Relaxed point defects in Ag2GeO3 (P212121)

Each is one defect in a periodic cell, named by the atoms that it adds and removes. Nearby atoms may have rearranged, and its site needn't be the most stable one. Unless it was free, the lattice is the bulk crystal's, which may come from another functional.

One interstitial S atom (Ag32Ge16O48S, charge -2), relaxed in r2SCAN:
97
Lattice="9.3054 6.9873 0 9.3054 -6.9873 0 0 6.9873 -10.5697" pbc="T T T"
Ge 11.49 2.562 -10.329
O 7.675 0.983 -10.182
O 7.726 4.025 -10.137
O 7.648 11.119 -10.06
O 12.338 11.098 -10.075
O 12.541 8.135 -9.958
O 3.411 8.204 -10.031
Ge 6.852 2.526 -9.916
Ge 11.491 9.588 -9.865
O 8.064 8.216 -9.808
Ge 6.88 9.578 -9.799
O 9.911 1.929 -9.645
Ag 11.36 5.925 -9.285
Ag 15.853 6.135 -9.275
Ag 1.876 6.116 -9.235
Ag 6.66 6.075 -9.148
O 6.159 2.546 -8.278
S 11.832 3.574 -8.252
O 10.672 9.5 -8.304
Ag 9.368 4.147 -8.22
Ag 4.589 4.24 -8.222
O 6.065 9.462 -8.246
Ag 9.208 11.243 -8.154
Ag 14.074 4.479 -8.03
Ag 9.428 0.82 -7.726
Ag 4.631 7.774 -7.718
Ag 14.131 7.908 -7.699
Ag 9.506 7.668 -7.63
O 7.916 -0.953 -7.52
O 3.202 5.987 -7.502
O 8.026 5.969 -7.482
O 12.655 6.411 -7.355
Ag 2.785 2.621 -6.622
Ag 7.551 2.652 -6.598
Ag 7.422 9.562 -6.579
Ag 11.566 2.185 -6.447
Ge 7.104 -0.87 -5.957
O 5.983 4.669 -6.021
Ge 7.117 6.082 -5.974
Ge 11.753 -1.034 -5.912
O 1.288 4.586 -5.884
O 15.218 4.758 -5.882
O 10.631 4.937 -5.828
Ge 11.808 6.291 -5.826
O 6.245 7.572 -5.76
O 6.423 0.71 -5.688
O 10.895 0.419 -5.472
O 10.961 7.791 -5.519
O 4.062 2.85 -4.884
O 8.808 2.916 -4.894
O 13.184 2.925 -4.802
O 17.84 2.888 -4.817
Ge 9.378 -2.6 -4.555
O 8.273 -1.179 -4.636
Ge 4.87 4.377 -4.644
Ge 9.471 4.501 -4.55
O 3.689 5.731 -4.641
O 8.205 5.786 -4.58
Ge 14.039 4.413 -4.545
O 12.961 5.861 -4.508
Ag 14.364 0.955 -3.995
Ag 5.268 0.847 -3.94
Ag 9.678 0.891 -3.791
Ag 9.675 7.911 -3.845
Ag 2.526 2.668 -3.162
O 5.782 4.511 -3.139
O 10.205 -2.45 -3.024
O 14.93 4.436 -3.012
O 10.222 4.546 -2.958
Ag 7.141 2.773 -2.851
Ag 11.708 2.827 -2.861
Ag 16.366 2.719 -2.745
Ag 6.971 -0.854 -2.318
Ag 11.54 -0.756 -2.304
O 3.988 0.812 -2.276
O 12.992 1.014 -2.262
Ag 6.863 6.365 -2.318
O 17.653 1.001 -2.16
Ag 11.532 6.338 -2.234
O 8.287 1.002 -2.128
Ag 13.593 -2.654 -1.58
O 1.436 1.86 -1.337
Ag 8.816 4.451 -1.272
Ag 13.53 4.453 -1.285
Ag 9.008 -2.68 -1.248
Ge 4.669 0.843 -0.666
Ge 13.773 0.91 -0.68
Ge 9.281 -6.017 -0.583
Ge 9.189 0.948 -0.608
O 5.772 2.273 -0.6
O 10.293 2.381 -0.622
O 11.864 -2.835 -0.466
O 14.795 2.393 -0.529
O 9.998 -0.563 -0.388
O 14.53 -0.639 -0.423
O 9.9 6.307 -0.354
O 5.461 -0.675 -0.291

One interstitial S atom (Ag32Ge16O48S), loosely relaxed in r2SCAN:
97
Lattice="9.3054 6.9873 0 9.3054 -6.9873 0 0 6.9873 -10.5697" pbc="T T T"
O 12.29 11.061 -10.289
O 12.259 4.186 -10.169
O 7.778 11.193 -10.224
O 3.366 8.267 -10.078
O 8.085 1.143 -9.969
Ge 11.502 2.628 -9.952
O 7.659 4.094 -10.021
Ge 6.924 9.704 -9.952
Ge 6.934 2.514 -9.873
O 7.983 8.245 -9.94
O 12.656 8.169 -9.927
Ge 11.502 9.555 -9.935
Ag 1.873 6.104 -9.528
Ag 15.904 6.101 -9.254
Ag 6.576 6.17 -9.271
Ag 11.133 6.136 -9.248
Ag 4.786 4.048 -8.533
O 10.688 2.49 -8.389
O 10.699 9.545 -8.362
O 6.154 9.763 -8.366
O 6.127 2.332 -8.312
Ag 13.819 4.33 -8.262
Ag 9.208 4.261 -8.149
S 3.715 6.171 -8.087
Ag 9.305 11.301 -8.131
Ag 9.488 0.667 -7.728
Ag 14.018 7.669 -7.695
Ag 9.372 7.797 -7.67
O 12.491 6.044 -7.562
Ag 4.972 8.079 -7.609
O 7.94 -0.98 -7.5
O 7.919 6.075 -7.479
Ag 2.786 2.646 -6.664
Ag 12.03 2.618 -6.693
O 3.429 5.35 -6.678
Ag 7.438 2.591 -6.608
Ag 7.426 9.69 -6.627
Ge 7.035 -0.892 -5.985
O 10.552 4.72 -5.995
O 15.172 4.724 -6.008
Ge 11.686 6.12 -5.995
Ge 7.095 6.125 -5.921
O 6.257 0.651 -5.775
O 5.949 4.745 -5.836
O 10.402 -2.292 -5.718
O 10.979 0.619 -5.667
O 10.918 7.658 -5.719
O 6.323 7.664 -5.624
Ge 11.594 -0.987 -5.466
O 13.233 2.861 -4.96
O 3.918 2.938 -4.863
O 8.632 2.875 -4.887
O 17.744 2.834 -4.779
Ge 14.006 4.398 -4.675
O 12.871 5.8 -4.684
O 8.092 -1.192 -4.56
Ge 9.418 4.409 -4.634
O 8.289 5.81 -4.607
Ge 4.735 4.446 -4.55
Ge 9.188 -2.621 -4.447
O 12.773 -1.262 -4.138
Ag 9.716 0.919 -3.954
Ag 5.069 0.951 -4.047
Ag 9.697 7.913 -3.992
Ag 14.356 0.9 -3.941
O 10.309 4.472 -3.115
O 14.824 4.476 -3.118
O 5.614 4.447 -3.011
O 10.066 -2.512 -2.93
Ag 2.362 2.832 -2.945
Ag 7.067 2.758 -2.928
Ag 11.733 2.755 -2.902
Ag 16.254 2.769 -2.834
Ag 11.594 6.32 -2.495
Ag 6.825 -0.71 -2.412
Ag 6.885 6.24 -2.402
O 8.354 1.01 -2.275
O 17.614 1.036 -2.303
O 3.753 1.1 -2.344
Ag 11.462 -0.708 -2.154
O 13.039 1.05 -2.226
Ag 8.925 4.381 -1.437
Ag 13.53 4.417 -1.392
Ag 13.52 -2.564 -1.319
Ag 8.752 -2.597 -1.239
Ge 9.202 -6.046 -0.792
Ge 4.582 1.01 -0.79
O 10.32 -4.641 -0.711
Ge 9.139 0.924 -0.701
Ge 13.86 0.92 -0.673
O 10.322 2.271 -0.681
O 5.711 2.415 -0.667
O 9.99 6.384 -0.652
O 15.016 2.306 -0.6
O 5.376 -0.521 -0.537
O 9.908 -0.616 -0.408
O 14.667 -0.603 -0.418

One interstitial S atom (Ag32Ge16O48S, charge +2), loosely relaxed in r2SCAN:
97
Lattice="9.3054 6.9873 0 9.3054 -6.9873 0 0 6.9873 -10.5697" pbc="T T T"
O 12.15 3.627 -10.242
O 7.9 4.01 -10.087
O 7.669 11.067 -10.098
O 12.37 11.186 -10.088
O 3.46 7.863 -9.953
O 8.124 8.135 -10.012
O 7.971 1.062 -9.897
Ge 11.396 2 -9.937
Ge 6.957 2.554 -9.883
O 12.74 8.303 -9.948
Ge 6.95 9.494 -9.876
Ge 11.557 9.657 -9.913
Ag 6.692 6.039 -9.304
Ag 1.807 5.982 -9.213
Ag 15.768 6.058 -9.241
Ag 11.189 6.595 -9.175
S 12.206 4.462 -8.784
O 10.702 9.466 -8.372
O 10.675 2.042 -8.338
O 6.14 2.548 -8.318
O 6.259 9.247 -8.265
Ag 4.627 4.255 -8.187
Ag 9.433 4.291 -8.229
Ag 9.148 11.151 -8.133
Ag 14.291 4.062 -7.847
Ag 9.266 0.525 -7.682
Ag 4.807 7.561 -7.718
Ag 9.273 7.841 -7.622
Ag 14.112 7.919 -7.586
O 17.097 5.922 -7.479
O 3.219 5.964 -7.539
O 7.936 6.02 -7.522
O 12.448 6.548 -7.408
Ag 12.027 2.545 -6.724
Ag 7.518 2.663 -6.668
Ag 2.69 2.678 -6.638
Ag 7.406 9.566 -6.465
Ge 11.751 -0.892 -5.963
O 5.917 4.655 -5.978
O 10.584 4.879 -5.965
Ge 7.06 6.056 -5.988
Ge 7.049 -0.861 -5.89
O 1.216 4.769 -5.916
Ge 11.625 6.348 -5.854
O 15.18 4.752 -5.835
O 6.314 0.703 -5.678
O 11.066 0.702 -5.708
O 6.237 7.577 -5.725
O 10.775 7.833 -5.526
O 8.743 2.87 -4.976
O 3.892 2.844 -4.901
O 13.085 2.999 -4.942
O 17.828 2.968 -4.725
O 8.243 -1.128 -4.571
Ge 4.744 4.345 -4.649
Ge 9.431 4.439 -4.645
Ge 13.92 4.493 -4.567
O 3.618 5.757 -4.64
O 8.205 5.757 -4.641
O 12.855 5.948 -4.607
Ge 9.398 -2.523 -4.544
Ag 9.807 0.939 -4.021
Ag 14.35 0.939 -4.009
Ag 5.095 0.92 -3.942
Ag 9.549 7.882 -3.835
O 5.575 4.336 -3.091
O 10.214 4.495 -3.066
O 10.289 -2.475 -3.019
O 14.761 4.503 -3.027
Ag 2.396 2.696 -2.947
Ag 7.103 2.695 -2.941
Ag 11.737 2.815 -2.892
Ag 16.313 2.812 -2.861
Ag 11.624 -0.693 -2.474
Ag 6.773 6.1 -2.479
Ag 6.971 -0.786 -2.441
Ag 11.507 6.264 -2.363
O 8.472 1.003 -2.32
O 13.069 1.067 -2.27
O 17.448 0.837 -2.214
O 3.753 0.971 -2.226
Ag 8.818 4.314 -1.36
Ag 9.001 -2.631 -1.293
Ag 13.533 -2.627 -1.309
Ag 13.518 4.418 -1.282
Ge 9.307 0.948 -0.773
O 10.291 -5.012 -0.748
Ge 18.336 0.667 -0.715
Ge 4.668 0.815 -0.729
Ge 13.893 0.951 -0.714
O 10.405 2.382 -0.694
O 5.679 2.292 -0.56
O 15.08 2.315 -0.648
O 5.575 -0.665 -0.541
O 10.196 -0.541 -0.471
O 14.546 -0.643 -0.428
O 9.913 6.182 -0.403

One interstitial S atom (Ag32Ge16O48S, charge -1, atomic moments summing to 0.9 μB), loosely relaxed in r2SCAN:
97
Lattice="9.3054 6.9873 0 9.3054 -6.9873 0 0 6.9873 -10.5697" pbc="T T T"
O 12.418 4.043 -10.354
O 7.675 1.128 -10.251
O 7.59 4.107 -10.175
O 12.296 11.006 -10.173
O 7.725 11.072 -10.15
Ge 6.724 2.602 -10.011
O 3.466 8.235 -9.97
O 8.042 8.125 -9.885
O 12.614 8.093 -9.934
Ge 6.923 9.548 -9.889
Ge 11.49 9.484 -9.864
Ge 11.517 2.572 -9.849
Ag 1.991 5.792 -9.48
Ag 6.502 6.102 -9.267
Ag 15.846 6.097 -9.309
Ag 11.225 5.938 -9.231
S 10.107 0.655 -8.822
O 5.87 2.531 -8.458
Ag 13.851 4.283 -8.395
O 6.047 9.48 -8.36
O 11.043 3.304 -8.285
O 10.695 9.467 -8.292
Ag 9.073 4.264 -8.227
Ag 4.541 4.276 -8.118
Ag 9.227 11.2 -8.143
Ag 14.026 7.703 -7.725
Ag 4.714 7.776 -7.734
O 17.097 5.813 -7.616
Ag 9.41 7.682 -7.643
O 3.362 6.033 -7.452
O 7.844 6.044 -7.514
O 12.574 6.028 -7.467
Ag 9.519 1.683 -6.806
Ag 7.379 9.591 -6.652
Ag 2.76 2.599 -6.58
Ag 7.071 2.728 -6.634
Ag 12.204 2.772 -6.59
Ge 7.052 -0.962 -6.059
O 1.319 4.745 -5.957
O 15.157 4.675 -5.951
Ge 11.813 -0.889 -5.912
O 5.908 4.742 -5.922
O 10.566 4.741 -5.908
Ge 7.061 6.125 -5.935
Ge 11.743 6.097 -5.922
O 6.29 0.588 -5.783
O 10.947 7.629 -5.665
O 6.298 7.656 -5.637
O 11.151 0.659 -5.459
O 8.627 2.824 -5.031
O 17.95 2.859 -4.971
O 4.024 2.843 -4.871
O 13.269 2.845 -4.767
Ge 9.405 -2.59 -4.674
O 8.244 -1.211 -4.725
Ge 4.794 4.373 -4.557
Ge 9.379 4.367 -4.63
Ge 14.072 4.379 -4.569
O 8.224 5.743 -4.614
O 12.884 5.755 -4.555
O 12.924 -1.263 -4.539
Ag 5.155 0.876 -4.01
Ag 14.355 0.862 -3.921
Ag 9.737 7.91 -3.939
Ag 9.772 0.763 -3.843
O 10.184 -2.548 -3.094
O 10.181 4.337 -3.071
O 14.968 4.423 -3.053
O 5.728 4.465 -3.064
Ag 7.128 2.704 -2.887
Ag 11.686 2.709 -2.882
Ag 2.4 2.755 -2.853
Ag 16.398 2.669 -2.846
Ag 11.566 6.264 -2.533
Ag 6.912 -0.792 -2.425
Ag 11.577 -0.91 -2.314
O 12.93 0.928 -2.263
O 3.822 1.054 -2.324
Ag 6.957 6.344 -2.349
O 8.37 0.921 -2.214
O 17.788 1.044 -2.217
Ag 13.654 -2.68 -1.413
Ag 13.493 4.443 -1.378
Ag 8.858 -2.642 -1.342
Ag 8.881 4.372 -1.335
O 10.137 6.36 -0.796
Ge 9.198 0.826 -0.653
Ge 4.593 0.942 -0.744
Ge 13.782 0.892 -0.722
O 5.826 2.26 -0.704
O 14.762 2.404 -0.71
Ge 9.257 -6.066 -0.563
O 10.323 -4.582 -0.65
O 10.315 2.238 -0.622
O 5.337 -0.623 -0.489
O 14.645 -0.602 -0.485
O 10.001 -0.697 -0.41

One interstitial S atom (Ag32Ge16O48S, charge +1, atomic moments summing to 0.9 μB), loosely relaxed in r2SCAN:
97
Lattice="9.3054 6.9873 0 9.3054 -6.9873 0 0 6.9873 -10.5697" pbc="T T T"
S 14.17 5.764 -10.285
O 12.178 3.985 -10.212
O 7.781 11.006 -10.07
O 12.267 11.198 -10.126
O 7.823 4.08 -10.024
O 12.738 8.364 -10.045
O 7.889 1.097 -9.944
Ge 11.441 2.443 -9.874
Ge 6.909 2.605 -9.863
O 3.341 8.09 -9.912
O 8.027 8.107 -9.914
Ge 6.899 9.517 -9.853
Ge 11.487 9.658 -9.882
Ag 6.544 6.05 -9.273
Ag 11.26 6.086 -9.28
Ag 1.827 6.099 -9.19
Ag 16.039 5.873 -8.907
O 5.987 2.485 -8.36
O 10.697 2.433 -8.276
O 10.749 9.428 -8.302
O 6.045 9.453 -8.308
Ag 4.53 4.247 -8.17
Ag 9.263 4.23 -8.123
Ag 9.267 11.149 -8.073
Ag 13.833 4.148 -8.044
Ag 4.709 7.687 -7.697
Ag 9.381 7.678 -7.702
Ag 14.052 7.684 -7.75
Ag 9.391 0.785 -7.628
O 7.868 5.973 -7.563
O 3.21 5.998 -7.478
O 12.563 5.993 -7.515
O 8.121 -0.971 -7.289
Ag 2.776 2.566 -6.597
Ag 7.348 2.605 -6.626
Ag 12.041 2.57 -6.585
Ag 7.394 9.574 -6.586
O 10.572 4.685 -5.951
Ge 7.03 6.068 -6.019
Ge 11.707 6.089 -5.967
Ge 11.713 -0.905 -5.909
O 1.266 4.687 -5.876
O 5.89 4.673 -5.911
O 15.286 4.738 -5.881
Ge 7.151 -0.879 -5.811
O 6.255 7.606 -5.766
O 10.882 7.609 -5.735
O 6.327 0.644 -5.639
O 10.965 0.639 -5.611
O 8.564 2.88 -4.874
O 13.273 2.928 -4.913
O 3.923 2.843 -4.831
O 17.889 2.874 -4.829
O 8.234 5.81 -4.709
O 12.884 -1.213 -4.569
Ge 4.713 4.376 -4.587
Ge 9.365 4.408 -4.645
Ge 14.053 4.455 -4.598
O 12.886 5.833 -4.637
Ge 9.426 -2.613 -4.531
O 8.274 -1.223 -4.449
Ag 14.366 0.954 -4.058
Ag 9.661 7.842 -3.992
Ag 5.078 0.885 -3.928
Ag 9.718 0.917 -3.922
O 10.154 4.55 -3.072
O 10.296 -2.601 -2.994
Ag 11.636 2.905 -2.977
O 5.514 4.432 -3.001
O 14.823 4.515 -3.016
Ag 2.32 2.607 -2.893
Ag 7.058 2.741 -2.895
Ag 16.385 2.809 -2.931
Ag 6.923 6.169 -2.626
Ag 11.569 -0.699 -2.39
O 12.978 1.206 -2.401
Ag 11.475 6.294 -2.385
Ag 6.906 -0.755 -2.334
O 17.625 0.929 -2.269
O 3.715 0.993 -2.214
O 8.371 1.006 -2.224
Ag 13.396 -2.861 -1.398
Ag 8.943 -2.615 -1.264
Ag 8.832 4.364 -1.333
Ag 13.435 4.475 -1.33
Ge 13.817 1.375 -0.882
Ge 9.09 -6.188 -0.686
O 14.864 -0.099 -0.746
Ge 4.547 0.875 -0.656
Ge 9.219 0.92 -0.68
O 15.086 2.612 -0.718
O 10.245 -4.81 -0.606
O 5.694 2.267 -0.603
O 10.31 2.354 -0.625
O 10.099 -0.576 -0.481
O 5.355 -0.652 -0.444
O 9.933 6.289 -0.399

One interstitial N atom (Ag32Ge16NO48, charge -3), loosely relaxed in r2SCAN:
97
Lattice="9.3054 6.9873 0 9.3054 -6.9873 0 0 6.9873 -10.5697" pbc="T T T"
O 7.341 4.188 -10.369
O 12.406 11.027 -10.054
O 7.627 11.069 -10.09
O 8.001 1.251 -9.99
O 12.522 8.061 -9.979
O 3.295 8.199 -9.96
O 8.058 8.163 -10
Ge 6.807 2.594 -9.946
N 10.266 4.246 -9.942
Ge 6.859 9.515 -9.882
Ge 11.491 9.556 -9.882
Ge 11.389 2.712 -9.811
O 12.768 3.919 -9.83
Ag 11.467 5.899 -9.612
Ag 1.931 6.08 -9.312
Ag 6.499 6.078 -9.241
Ag 15.844 6.063 -9.25
O 6.08 2.481 -8.333
O 6.117 9.319 -8.296
O 10.652 9.423 -8.335
O 10.852 2.105 -8.208
Ag 9.22 11.203 -8.201
Ag 4.579 4.19 -8.115
Ag 9.276 4.452 -8.108
Ag 13.994 4.187 -7.967
Ag 9.415 7.609 -7.775
Ag 4.646 7.698 -7.795
Ag 9.401 0.625 -7.749
Ag 14.087 7.76 -7.702
O 7.935 -0.988 -7.507
O 3.25 5.947 -7.509
O 7.81 6.052 -7.48
O 12.641 6.103 -7.53
Ag 7.524 2.616 -6.69
Ag 12.098 2.531 -6.553
Ag 2.744 2.557 -6.621
Ag 7.456 9.496 -6.617
Ge 11.718 -0.944 -5.962
O 10.603 4.763 -5.954
Ge 11.769 6.146 -6.005
Ge 7.123 -0.875 -5.941
O 1.261 4.648 -5.927
O 5.924 4.671 -5.896
O 15.247 4.74 -5.917
Ge 7.015 6.109 -5.915
O 6.378 0.676 -5.688
O 6.207 7.627 -5.669
O 10.9 7.635 -5.729
O 10.959 0.578 -5.629
O 3.942 2.839 -4.851
O 8.651 2.933 -4.899
O 17.863 2.859 -4.84
O 13.249 2.953 -4.818
Ge 9.398 -2.623 -4.583
O 8.271 -1.211 -4.599
O 12.889 -1.237 -4.624
Ge 4.731 4.367 -4.586
Ge 9.43 4.465 -4.619
Ge 14.068 4.471 -4.574
O 8.246 5.831 -4.632
O 12.916 5.858 -4.636
Ag 5.142 0.913 -3.954
Ag 9.731 0.941 -3.953
Ag 9.726 7.91 -3.956
Ag 14.369 0.978 -3.927
O 10.22 -2.588 -3.031
O 5.536 4.496 -3.023
O 14.908 4.538 -3.027
O 10.227 4.55 -3.049
Ag 11.711 2.841 -2.873
Ag 7.032 2.862 -2.94
Ag 2.431 2.748 -2.839
Ag 16.397 2.839 -2.798
Ag 11.604 -0.821 -2.493
Ag 6.829 6.278 -2.412
Ag 11.538 6.291 -2.367
Ag 6.933 -0.709 -2.302
O 3.746 0.982 -2.286
O 12.969 1.033 -2.282
O 17.623 0.984 -2.266
O 8.295 1.149 -2.327
Ag 8.773 4.433 -1.346
Ag 13.533 4.442 -1.29
Ag 8.986 -2.593 -1.161
Ag 13.539 -2.643 -1.233
O 10.482 -4.911 -0.757
Ge 9.203 1.057 -0.813
Ge 9.189 -6.122 -0.725
O 10.133 -0.391 -0.745
Ge 4.477 0.936 -0.669
Ge 13.76 0.86 -0.716
O 5.703 2.272 -0.657
O 10.296 2.495 -0.659
O 14.861 2.265 -0.623
O 5.325 -0.584 -0.451
O 14.621 -0.631 -0.448
O 9.882 6.274 -0.432

One interstitial N atom (Ag32Ge16NO48, charge -1, atomic moments summing to 1.5 μB), loosely relaxed in r2SCAN:
97
Lattice="9.3054 6.9873 0 9.3054 -6.9873 0 0 6.9873 -10.5697" pbc="T T T"
N 14.638 6.499 -10.527
O 12.337 4.104 -10.205
O 7.715 4.155 -10.11
O 12.229 11.189 -10.132
O 7.684 11.094 -10.041
O 7.983 1.223 -9.942
Ge 6.879 2.646 -9.863
Ge 11.514 2.597 -9.898
O 3.331 8.17 -9.913
O 8.002 8.171 -9.914
Ge 11.427 9.665 -9.865
O 12.619 8.32 -9.821
Ge 6.858 9.574 -9.849
Ag 1.82 6.139 -9.22
Ag 6.524 6.086 -9.247
Ag 11.239 6.089 -9.237
Ag 15.915 6.167 -8.942
O 6.036 2.546 -8.317
O 10.716 2.543 -8.323
O 6.016 9.463 -8.297
O 10.57 9.531 -8.33
Ag 4.506 4.236 -8.208
Ag 9.236 4.249 -8.156
Ag 13.87 4.236 -8.175
Ag 9.163 11.258 -8.097
Ag 4.714 7.702 -7.688
Ag 9.363 7.701 -7.692
Ag 9.422 0.818 -7.629
Ag 14.006 7.797 -7.551
O 3.216 6.012 -7.519
O 7.891 5.99 -7.548
O 12.567 5.997 -7.507
O 8.015 -0.927 -7.343
Ag 2.64 2.608 -6.656
Ag 7.401 2.598 -6.613
Ag 12.087 2.593 -6.601
Ag 7.369 9.558 -6.569
O 5.9 4.643 -6.014
Ge 7.039 6.04 -6.007
Ge 11.721 6.063 -5.96
Ge 11.737 -0.901 -5.939
O 1.253 4.721 -5.894
O 10.596 4.652 -5.92
O 15.258 4.71 -5.87
Ge 7.092 -0.877 -5.837
O 6.252 7.563 -5.688
O 10.882 7.575 -5.725
O 10.984 0.643 -5.648
O 6.287 0.652 -5.627
O 3.895 2.797 -4.967
O 8.631 2.812 -4.879
O 13.264 2.869 -4.819
O 17.89 2.894 -4.831
Ge 4.726 4.306 -4.689
O 8.234 5.725 -4.69
Ge 9.405 -2.581 -4.551
Ge 9.408 4.346 -4.605
Ge 14.048 4.408 -4.569
O 3.626 5.738 -4.638
O 12.891 5.795 -4.618
O 8.254 -1.189 -4.502
Ag 9.66 7.854 -4.003
Ag 5.052 0.89 -3.908
Ag 9.761 0.878 -3.915
Ag 14.373 0.884 -3.917
O 5.58 4.296 -3.158
O 10.268 -2.535 -3.013
Ag 2.319 2.623 -3.002
O 10.183 4.463 -3.025
O 14.846 4.493 -2.997
Ag 7.085 2.69 -2.881
Ag 11.718 2.74 -2.893
Ag 16.348 2.802 -2.862
Ag 7.009 6.182 -2.673
Ag 11.58 -0.769 -2.369
Ag 11.472 6.255 -2.392
Ag 6.869 -0.744 -2.319
O 17.657 1.039 -2.266
O 3.69 0.966 -2.214
O 8.377 0.965 -2.228
O 13.052 0.955 -2.154
Ag 13.42 -2.852 -1.506
Ag 8.904 -2.572 -1.301
Ag 8.822 4.391 -1.283
Ag 13.446 4.432 -1.313
O 14.963 -1.274 -0.948
Ge 9.161 -6.057 -0.7
Ge 4.524 0.897 -0.658
Ge 9.193 0.911 -0.664
O 10.317 2.326 -0.662
O 10.326 -4.68 -0.647
Ge 13.799 1.054 -0.565
O 5.681 2.281 -0.611
O 14.966 2.426 -0.611
O 5.312 -0.639 -0.412
O 10.037 -0.594 -0.408
O 9.942 6.382 -0.436

One interstitial N atom (Ag32Ge16NO48, charge +1), loosely relaxed in r2SCAN:
97
Lattice="9.3054 6.9873 0 9.3054 -6.9873 0 0 6.9873 -10.5697" pbc="T T T"
O 7.716 11.085 -10.276
O 7.638 4.2 -10.142
O 12.42 4.153 -10.118
O 12.338 11.13 -10.105
Ge 11.586 2.648 -9.863
Ge 6.816 2.689 -9.864
O 3.354 8.184 -9.944
O 8.031 8.178 -9.928
O 12.706 8.204 -9.916
Ge 6.895 9.579 -9.923
Ge 11.546 9.591 -9.873
O 8.018 1.34 -9.835
Ag 11.211 6.109 -9.269
Ag 15.905 6.1 -9.251
Ag 6.517 6.147 -9.221
Ag 2.034 6.212 -9.024
O 10.714 2.533 -8.336
O 5.97 2.557 -8.328
O 6.111 9.549 -8.344
O 10.696 9.5 -8.326
Ag 9.189 4.25 -8.218
Ag 13.908 4.26 -8.168
Ag 9.24 11.245 -8.161
Ag 4.525 4.275 -8.133
Ag 9.379 7.728 -7.698
Ag 14.028 7.722 -7.683
Ag 9.371 0.806 -7.552
O 12.54 6.006 -7.556
Ag 4.789 7.821 -7.622
O 7.877 6.027 -7.518
O 17.215 6.007 -7.523
O 3.344 6.066 -7.376
Ag 2.719 2.602 -6.591
Ag 7.32 2.625 -6.645
Ag 12.054 2.622 -6.626
Ag 7.433 9.609 -6.609
Ge 7.057 -0.908 -5.975
O 10.539 4.671 -6.018
O 15.218 4.686 -5.951
Ge 7.066 6.096 -5.952
Ge 11.684 6.067 -6.021
Ge 11.743 -0.879 -5.857
O 1.284 4.722 -5.89
O 5.894 4.724 -5.924
O 6.229 0.609 -5.729
O 10.936 0.653 -5.651
O 6.309 7.641 -5.664
O 10.9 7.591 -5.704
O 8.55 2.812 -4.938
O 13.264 2.839 -4.891
O 3.925 2.883 -4.844
O 17.909 2.872 -4.836
Ge 9.365 4.335 -4.701
O 12.861 5.747 -4.684
Ge 9.389 -2.575 -4.583
O 8.222 -1.196 -4.633
Ge 4.749 4.398 -4.579
Ge 14.048 4.373 -4.626
O 8.249 5.749 -4.636
O 12.903 -1.197 -4.523
Ag 5.005 0.854 -3.998
Ag 9.706 0.876 -3.933
Ag 14.405 0.884 -3.935
Ag 9.74 7.867 -3.933
O 10.222 4.339 -3.155
O 14.837 4.483 -3.052
O 10.196 -2.498 -3.016
Ag 6.973 2.616 -2.972
O 5.623 4.427 -3.044
Ag 11.739 2.681 -2.921
Ag 2.419 2.786 -2.891
Ag 16.375 2.754 -2.927
Ag 11.683 6.085 -2.66
Ag 6.852 -0.729 -2.403
Ag 11.552 -0.747 -2.35
Ag 6.913 6.229 -2.389
O 3.684 0.941 -2.25
O 8.372 0.994 -2.225
O 13.063 0.977 -2.232
O 17.74 0.955 -2.176
Ag 8.797 4.115 -1.535
Ag 8.831 -2.564 -1.327
Ag 13.588 -2.589 -1.319
Ag 13.53 4.351 -1.304
O 10.231 5.725 -1.005
Ge 4.54 0.891 -0.7
Ge 9.219 0.9 -0.673
Ge 13.884 0.924 -0.673
O 5.689 2.28 -0.656
O 15.02 2.332 -0.667
Ge 9.172 -5.867 -0.598
O 10.399 -4.567 -0.641
O 10.378 2.284 -0.641
O 5.338 -0.633 -0.424
O 10.014 -0.633 -0.44
O 14.725 -0.586 -0.426
N 0.741 -0.499 -0.027
